Relaxed surfaces of Na3Ti8O16 (Pm)

Miller indices refer to the conventional cell with roughly a = 9.3 Å, b = 3.0 Å, c = 10.8 Å, beta = 90.1°. A slab's termination, or an adsorbate's site, needn't be the most stable one. Unless it was free, the lattice is the bulk crystal's, which may come from another functional.

A (001) slab (3 Na, 16 O and 8 Ti atoms, net moment 3 μB), relaxed in RPBE with the first 12 atoms held:
27
Lattice="2.9961 0 0 0 9.3887 0 0 0 24.9922" pbc="T T F"
O 1.498 3 10.515
Ti 0 1.696 10.944
Ti 1.498 7.728 10.877
O 1.498 0.344 11.349
Na 0 4.689 11.418
O 0 7.207 12.126
O 0 2.491 12.818
Na 0 9.379 13.528
O 1.498 5.03 13.568
Ti 0 6.344 14.032
Ti 1.498 3.046 14.133
O 1.498 7.684 14.419
O 1.498 6.824 7.491
Na 1.498 9.247 8.114
O 0 4.322 8.166
O 0 1.702 8.514
Ti 0 6.288 8.509
Ti 1.498 3.059 8.637
O 0 8.088 9.532
O 1.498 5.969 9.978
O 1.498 1.266 14.927
O 0 3.35 15.323
O 0 6.42 16.162
Ti 1.498 7.668 16.271
Ti 0 1.573 16.444
O 0 8.937 16.708
O 1.498 1.943 17.451

A (001) slab (3 Na, 16 O and 8 Ti atoms, net moment 3 μB), relaxed in RPBE with the first 14 atoms held:
27
Lattice="2.9961 0 0 0 9.3887 0 0 0 24.9922" pbc="T T F"
O 1.498 6.824 6.241
O 0 4.322 6.916
Na 1.498 9.247 6.864
O 0 1.702 7.264
Ti 0 6.288 7.259
Ti 1.498 3.059 7.387
O 0 8.088 8.282
O 1.498 5.969 8.728
O 1.498 3 9.265
Ti 1.498 7.728 9.627
Ti 0 1.696 9.694
O 1.498 0.344 10.099
Na 0 4.689 10.168
O 0 7.207 10.876
O 0 2.502 11.531
Na 0 0.061 12.235
O 1.498 5.043 12.337
Ti 0 6.331 12.758
Ti 1.498 2.993 12.892
O 1.498 7.78 13.082
O 1.498 1.256 13.678
O 0 3.328 14.072
O 0 6.466 14.828
Ti 1.498 7.73 14.922
Ti 0 1.581 15.215
O 0 8.966 15.436
O 1.498 1.956 16.214

A (001) slab (3 Na, 16 O and 8 Ti atoms, net moment 3 μB), relaxed in RPBE with the first 13 atoms held:
27
Lattice="2.9961 0 0 0 9.3887 0 0 0 24.9922" pbc="T T F"
O 1.498 1.943 6.291
O 0 8.937 7.035
Ti 0 1.573 7.298
Ti 1.498 7.668 7.471
O 0 6.42 7.58
O 0 3.35 8.419
O 1.498 1.266 8.815
O 1.498 7.684 9.323
Ti 1.498 3.046 9.609
Ti 0 6.344 9.71
O 1.498 5.03 10.175
Na 0 9.379 10.214
O 0 2.491 10.924
O 0 7.186 11.6
O 1.498 0.308 12.361
Na 0 4.716 12.375
Ti 0 1.639 12.62
Ti 1.498 7.687 12.884
O 1.498 2.787 13.473
O 1.498 5.946 13.774
O 0 8.097 14.217
Ti 0 6.279 15.261
Ti 1.498 3.001 15.353
O 0 4.347 15.627
O 0 1.762 15.767
Na 1.498 9.239 15.786
O 1.498 6.828 16.265

A (001) slab with H added as an adsorbate (1 H, 9 Na, 48 O and 24 Ti atoms, net moment 8 μB), relaxed in RPBE with the first 39 atoms held:
82
Lattice="8.9884 0 0 0 9.3887 0 0 0 24.9922" pbc="T T F"
O 1.498 1.943 6.291
O 4.494 1.943 6.291
O 7.49 1.943 6.291
O 0 8.937 7.035
O 2.996 8.937 7.035
O 5.992 8.937 7.035
Ti 0 1.573 7.298
Ti 2.996 1.573 7.298
Ti 5.992 1.573 7.298
Ti 1.498 7.668 7.471
Ti 4.494 7.668 7.471
Ti 7.49 7.668 7.471
O 0 6.42 7.58
O 2.996 6.42 7.58
O 5.992 6.42 7.58
O 0 3.35 8.419
O 2.996 3.35 8.419
O 5.992 3.35 8.419
O 1.498 1.266 8.815
O 4.494 1.266 8.815
O 7.49 1.266 8.815
O 1.498 7.684 9.323
O 4.494 7.684 9.323
O 7.49 7.684 9.323
Ti 1.498 3.046 9.609
Ti 4.494 3.046 9.609
Ti 7.49 3.046 9.609
Ti 0 6.344 9.71
Ti 2.996 6.344 9.71
Ti 5.992 6.344 9.71
O 1.498 5.03 10.175
O 4.494 5.03 10.175
O 7.49 5.03 10.175
Na 0 9.379 10.214
Na 2.996 9.379 10.214
Na 5.992 9.379 10.214
O 0 2.491 10.924
O 2.996 2.491 10.924
O 5.992 2.491 10.924
O 0.002 7.223 11.584
O 2.994 7.223 11.584
O 5.992 7.22 11.585
Na 0.011 4.716 12.311
Na 2.986 4.716 12.311
Na 5.992 4.768 12.299
O 1.498 0.364 12.438
O 4.505 0.354 12.43
O 7.479 0.354 12.43
Ti 5.992 1.68 12.613
Ti 0.024 1.692 12.804
Ti 2.972 1.692 12.804
Ti 1.498 7.682 12.877
Ti 4.496 7.707 12.871
Ti 7.488 7.707 12.871
O 4.568 3.037 13.211
O 7.416 3.037 13.211
O 1.498 3.007 13.272
O 1.499 5.963 13.738
O 4.495 5.972 13.753
O 7.491 5.972 13.753
O 0.008 8.067 14.219
O 2.988 8.067 14.22
O 5.992 8.097 14.213
O 3.096 1.669 14.865
O 8.889 1.668 14.865
Ti 4.561 3.061 15.065
Ti 7.423 3.061 15.065
Ti 3 6.302 15.235
Ti 5.991 6.303 15.246
Ti 8.982 6.301 15.235
Ti 1.498 3.066 15.266
O 5.992 1.754 15.448
O 0.007 4.284 15.542
O 2.989 4.284 15.542
O 5.992 4.383 15.587
Na 4.491 9.264 15.634
Na 7.493 9.264 15.634
Na 1.498 9.353 15.665
O 1.497 6.791 16.247
O 4.484 6.827 16.253
O 7.499 6.827 16.253
H 1.498 2.094 16.789

A (001) slab (9 Na, 48 O and 24 Ti atoms, net moment 9 μB), relaxed in RPBE with the first 39 atoms held:
81
Lattice="8.9884 0 0 0 9.3887 0 0 0 24.9922" pbc="T T F"
O 1.498 1.943 6.291
O 4.494 1.943 6.291
O 7.49 1.943 6.291
O 0 8.937 7.035
O 2.996 8.937 7.035
O 5.992 8.937 7.035
Ti 0 1.573 7.298
Ti 2.996 1.573 7.298
Ti 5.992 1.573 7.298
Ti 1.498 7.668 7.471
Ti 4.494 7.668 7.471
Ti 7.49 7.668 7.471
O 0 6.42 7.58
O 2.996 6.42 7.58
O 5.992 6.42 7.58
O 0 3.35 8.419
O 2.996 3.35 8.419
O 5.992 3.35 8.419
O 1.498 1.266 8.815
O 4.494 1.266 8.815
O 7.49 1.266 8.815
O 1.498 7.684 9.323
O 4.494 7.684 9.323
O 7.49 7.684 9.323
Ti 1.498 3.046 9.609
Ti 4.494 3.046 9.609
Ti 7.49 3.046 9.609
Ti 0 6.344 9.71
Ti 2.996 6.344 9.71
Ti 5.992 6.344 9.71
O 1.498 5.03 10.175
O 4.494 5.03 10.175
O 7.49 5.03 10.175
Na 0 9.379 10.214
Na 2.996 9.379 10.214
Na 5.992 9.379 10.214
O 0 2.491 10.924
O 2.996 2.491 10.924
O 5.992 2.491 10.924
O 0 7.217 11.587
O 2.996 7.217 11.586
O 5.992 7.213 11.588
Na 3.011 4.745 12.298
Na 5.992 4.746 12.336
Na 8.974 4.745 12.298
O 4.512 0.351 12.429
O 7.472 0.351 12.428
O 1.498 0.344 12.452
Ti 5.992 1.662 12.595
Ti 0.038 1.702 12.778
Ti 2.958 1.702 12.777
Ti 1.498 7.695 12.873
Ti 4.494 7.709 12.87
Ti 7.491 7.709 12.871
O 1.498 3.112 13.216
O 4.567 2.96 13.306
O 7.417 2.96 13.306
O 1.499 5.966 13.759
O 4.5 5.973 13.762
O 7.485 5.972 13.762
O 2.997 8.076 14.21
O 5.992 8.108 14.22
O 8.987 8.076 14.21
Ti 1.498 3.067 15.074
O 0.022 1.724 15.159
O 2.974 1.724 15.159
Ti 4.568 3.071 15.173
Ti 7.416 3.07 15.173
Ti 2.998 6.286 15.246
Ti 5.991 6.336 15.248
Ti 8.983 6.286 15.246
O 5.992 1.767 15.634
O 2.999 4.318 15.574
O 8.985 4.318 15.574
O 5.992 4.405 15.614
Na 1.498 9.257 15.596
Na 4.489 9.278 15.648
Na 7.495 9.278 15.648
O 1.497 6.819 16.254
O 4.483 6.847 16.26
O 7.501 6.847 16.26
